Relaxed structures from a DFT study of CH3CHC(O)CHCHCHC adsorbed on Rh(111)

They can include metastable forms and reference structures, such as a clean host or a free molecule. Learned potentials proposed many of the starting structures, and made any amorphous part.

A slab (C7H7ORh64), relaxed in rev-vdW-DF2 with the first 32 atoms held:
79
Lattice="10.7803 0 0 -5.3901 9.336 0 0 0 25" pbc="T T F"
Rh 0 1.556 6
Rh 2.695 1.556 6
Rh 5.39 1.556 6
Rh 8.085 1.556 6
Rh -1.347 3.89 6
Rh 1.347 3.89 6
Rh 4.043 3.89 6
Rh 6.738 3.89 6
Rh -2.695 6.224 6
Rh 0 6.224 6
Rh 2.695 6.224 6
Rh 5.39 6.224 6
Rh -4.043 8.558 6
Rh -1.348 8.558 6
Rh 1.348 8.558 6
Rh 4.043 8.558 6
Rh 1.347 0.778 8.2
Rh 4.043 0.778 8.2
Rh 6.738 0.778 8.2
Rh 9.433 0.778 8.2
Rh 0 3.112 8.2
Rh 2.695 3.112 8.2
Rh 5.39 3.112 8.2
Rh 8.085 3.112 8.2
Rh -1.347 5.446 8.2
Rh 1.347 5.446 8.2
Rh 4.043 5.446 8.2
Rh 6.738 5.446 8.2
Rh -2.695 7.78 8.2
Rh 0 7.78 8.2
Rh 2.695 7.78 8.2
Rh 5.39 7.78 8.2
Rh 2.685 0.014 10.382
Rh 5.391 0.005 10.365
Rh 8.078 0.006 10.363
Rh 10.774 0.008 10.382
Rh 1.336 2.343 10.381
Rh 4.017 2.321 10.391
Rh 6.722 2.328 10.354
Rh 9.429 2.324 10.363
Rh 0 4.663 10.377
Rh 2.669 4.663 10.379
Rh 5.371 4.666 10.36
Rh 8.082 4.663 10.351
Rh -1.345 7.001 10.363
Rh 1.357 7.011 10.375
Rh 4.035 7.019 10.388
Rh 6.731 7.008 10.354
Rh -0.021 1.586 12.541
Rh 5.362 1.578 12.522
Rh -1.396 3.918 12.509
Rh 4.047 3.901 12.521
Rh 6.726 3.892 12.532
Rh -2.7 6.212 12.523
Rh -0.003 6.229 12.533
Rh 2.694 6.201 12.521
Rh 5.403 6.192 12.529
Rh -3.994 8.507 12.521
Rh -1.332 8.533 12.531
Rh 2.714 1.524 12.604
Rh 8.046 1.611 12.605
Rh 1.301 8.538 12.642
Rh 1.336 3.905 12.653
Rh 4.128 8.515 12.685
C 8.002 0.066 13.81
O 2.177 1.337 14.617
C -0.23 1.514 14.651
C 1.108 2.096 14.655
C 3.571 8.872 14.74
C 10.282 0.095 14.788
C 1.257 3.557 14.762
H -1.048 2.187 14.934
H 3.41 3.606 15.099
H 0.328 4.048 15.086
H 5.69 8.802 15.199
H 3.336 7.982 15.332
H 2.569 5.159 15.382
C 2.484 4.067 15.484
H 2.423 3.825 16.563

A slab (C7H7ORh64), relaxed in rev-vdW-DF2 with the first 32 atoms held:
79
Lattice="10.7803 0 0 -5.3901 9.336 0 0 0 25" pbc="T T F"
Rh 0 1.556 6
Rh 2.695 1.556 6
Rh 5.39 1.556 6
Rh 8.085 1.556 6
Rh -1.347 3.89 6
Rh 1.347 3.89 6
Rh 4.043 3.89 6
Rh 6.738 3.89 6
Rh -2.695 6.224 6
Rh 0 6.224 6
Rh 2.695 6.224 6
Rh 5.39 6.224 6
Rh -4.043 8.558 6
Rh -1.348 8.558 6
Rh 1.348 8.558 6
Rh 4.043 8.558 6
Rh 1.347 0.778 8.2
Rh 4.043 0.778 8.2
Rh 6.738 0.778 8.2
Rh 9.433 0.778 8.2
Rh 0 3.112 8.2
Rh 2.695 3.112 8.2
Rh 5.39 3.112 8.2
Rh 8.085 3.112 8.2
Rh -1.347 5.446 8.2
Rh 1.347 5.446 8.2
Rh 4.043 5.446 8.2
Rh 6.738 5.446 8.2
Rh -2.695 7.78 8.2
Rh 0 7.78 8.2
Rh 2.695 7.78 8.2
Rh 5.39 7.78 8.2
Rh 0.006 4.665 10.346
Rh 2.703 0.001 10.368
Rh -1.347 2.337 10.356
Rh 1.355 2.338 10.357
Rh 6.729 2.337 10.358
Rh 4.044 2.357 10.384
Rh 2.696 4.687 10.383
Rh 5.371 4.682 10.391
Rh 8.077 4.676 10.365
Rh -1.348 7.011 10.367
Rh 1.348 6.996 10.365
Rh 4.041 7.002 10.376
Rh 6.721 6.995 10.389
Rh -0.001 9.333 10.381
Rh 2.69 9.332 10.37
Rh 5.386 9.333 10.366
Rh 2.701 1.543 12.528
Rh 0.006 1.564 12.523
Rh 5.386 1.599 12.524
Rh 8.092 1.584 12.515
Rh -1.348 3.9 12.524
Rh 1.304 3.871 12.508
Rh 6.758 3.88 12.526
Rh -2.738 6.208 12.532
Rh -4.02 8.571 12.53
Rh 4.069 8.613 12.517
Rh -0.061 6.193 12.603
Rh 2.656 6.204 12.573
Rh 5.386 6.252 12.604
Rh 1.387 8.612 12.611
Rh 4.026 3.869 12.655
Rh -1.373 8.562 12.707
C -0.01 7.698 13.854
C 3.9 5.493 14.692
C 2.551 6.079 14.681
O 4.956 6.265 14.654
C 2.34 7.496 14.745
C 1.053 8.162 14.698
C 4.049 4.044 14.797
H 6.213 3.997 15.04
H 1.72 5.421 14.96
H 3.131 3.536 15.126
H 3.19 8.108 15.072
H 5.39 2.428 15.3
H 0.917 9.058 15.313
C 5.304 3.516 15.445
H 5.292 3.717 16.534

A slab (C7H7ORh64), relaxed in rev-vdW-DF2 with the first 32 atoms held:
79
Lattice="10.7803 0 0 -5.3901 9.336 0 0 0 25" pbc="T T F"
Rh 0 1.556 6
Rh 2.695 1.556 6
Rh 5.39 1.556 6
Rh 8.085 1.556 6
Rh -1.347 3.89 6
Rh 1.347 3.89 6
Rh 4.043 3.89 6
Rh 6.738 3.89 6
Rh -2.695 6.224 6
Rh 0 6.224 6
Rh 2.695 6.224 6
Rh 5.39 6.224 6
Rh -4.043 8.558 6
Rh -1.348 8.558 6
Rh 1.348 8.558 6
Rh 4.043 8.558 6
Rh 1.347 0.778 8.2
Rh 4.043 0.778 8.2
Rh 6.738 0.778 8.2
Rh 9.433 0.778 8.2
Rh 0 3.112 8.2
Rh 2.695 3.112 8.2
Rh 5.39 3.112 8.2
Rh 8.085 3.112 8.2
Rh -1.347 5.446 8.2
Rh 1.347 5.446 8.2
Rh 4.043 5.446 8.2
Rh 6.738 5.446 8.2
Rh -2.695 7.78 8.2
Rh 0 7.78 8.2
Rh 2.695 7.78 8.2
Rh 5.39 7.78 8.2
Rh -1.349 7.009 10.347
Rh -0.008 0.024 10.384
Rh 2.689 0.009 10.359
Rh -1.343 2.342 10.395
Rh 1.329 2.34 10.389
Rh 4.032 2.337 10.363
Rh 6.741 2.334 10.359
Rh -2.677 4.659 10.383
Rh 0.005 4.662 10.382
Rh 2.666 4.661 10.378
Rh 5.386 4.671 10.359
Rh 1.34 7.002 10.351
Rh 4.035 7.014 10.352
Rh 6.733 7.005 10.362
Rh -0.001 9.327 10.367
Rh 2.692 9.334 10.375
Rh 5.387 1.548 12.527
Rh 8.04 1.537 12.53
Rh 2.722 1.557 12.525
Rh 4.054 3.888 12.526
Rh 6.71 3.896 12.521
Rh -2.719 6.242 12.528
Rh 5.387 6.232 12.534
Rh -4.048 8.55 12.524
Rh -1.394 8.584 12.52
Rh 4.064 8.568 12.521
Rh 0.005 1.55 12.6
Rh 1.359 3.911 12.631
Rh -0.08 6.221 12.557
Rh 2.761 6.195 12.572
Rh -1.397 3.916 12.655
Rh 1.336 8.574 12.651
C 1.343 6.912 13.744
O 0.053 1.861 14.625
C -0.038 3.173 14.674
C 1.212 3.962 14.745
C -1.35 3.8 14.783
H 8.256 1.974 14.985
H 2.036 3.301 15.065
H -1.301 4.841 15.133
C 1.263 6.511 15.129
H 7.341 3.491 15.255
C 8.314 2.997 15.403
C 1.2 5.219 15.544
H 1.25 7.308 15.881
H 8.479 2.886 16.492
H 1.155 5.055 16.629

A slab (C7H7ORh64), relaxed in rev-vdW-DF2 with the first 32 atoms held:
79
Lattice="10.7803 0 0 -5.3901 9.336 0 0 0 25" pbc="T T F"
Rh 0 1.556 6
Rh 2.695 1.556 6
Rh 5.39 1.556 6
Rh 8.085 1.556 6
Rh -1.347 3.89 6
Rh 1.347 3.89 6
Rh 4.043 3.89 6
Rh 6.738 3.89 6
Rh -2.695 6.224 6
Rh 0 6.224 6
Rh 2.695 6.224 6
Rh 5.39 6.224 6
Rh -4.043 8.558 6
Rh -1.348 8.558 6
Rh 1.348 8.558 6
Rh 4.043 8.558 6
Rh 1.347 0.778 8.2
Rh 4.043 0.778 8.2
Rh 6.738 0.778 8.2
Rh 9.433 0.778 8.2
Rh 0 3.112 8.2
Rh 2.695 3.112 8.2
Rh 5.39 3.112 8.2
Rh 8.085 3.112 8.2
Rh -1.347 5.446 8.2
Rh 1.347 5.446 8.2
Rh 4.043 5.446 8.2
Rh 6.738 5.446 8.2
Rh -2.695 7.78 8.2
Rh 0 7.78 8.2
Rh 2.695 7.78 8.2
Rh 5.39 7.78 8.2
Rh 5.385 -0.001 10.352
Rh -1.336 2.327 10.36
Rh 1.339 2.339 10.364
Rh 4.035 2.341 10.359
Rh 6.737 2.341 10.355
Rh -2.69 4.681 10.366
Rh -0.01 4.668 10.36
Rh 2.678 4.672 10.371
Rh 5.391 4.689 10.393
Rh -4.039 7.007 10.377
Rh -1.348 7.003 10.37
Rh 1.334 6.99 10.392
Rh 4.061 6.99 10.394
Rh -5.373 9.329 10.379
Rh -2.701 9.334 10.375
Rh 2.702 9.328 10.358
Rh -0.006 1.53 12.524
Rh 2.689 1.576 12.534
Rh 5.39 1.566 12.522
Rh 8.079 1.554 12.531
Rh 6.73 3.846 12.515
Rh 4.026 3.884 12.536
Rh -2.715 6.224 12.539
Rh 2.7 6.244 12.527
Rh -1.332 8.627 12.511
Rh 1.354 8.59 12.526
Rh 4.017 8.575 12.526
Rh -1.392 3.842 12.595
Rh 1.381 3.869 12.648
Rh 5.366 6.21 12.623
Rh -4.032 8.583 12.634
Rh -0.014 6.313 12.678
C -0.039 4.563 13.808
C -2.61 6.05 14.639
C -0.091 5.652 14.745
O 5.812 6.251 14.657
C -3.817 6.886 14.664
C -1.244 6.502 14.82
C -3.819 8.347 14.755
H -2.808 4.995 14.871
H -2.841 8.774 15.017
H 4.845 8.575 15.203
H 0.794 5.905 15.339
H -1.074 7.495 15.253
H 0.416 0.74 15.351
C -4.963 8.987 15.511
H -4.852 8.804 16.596
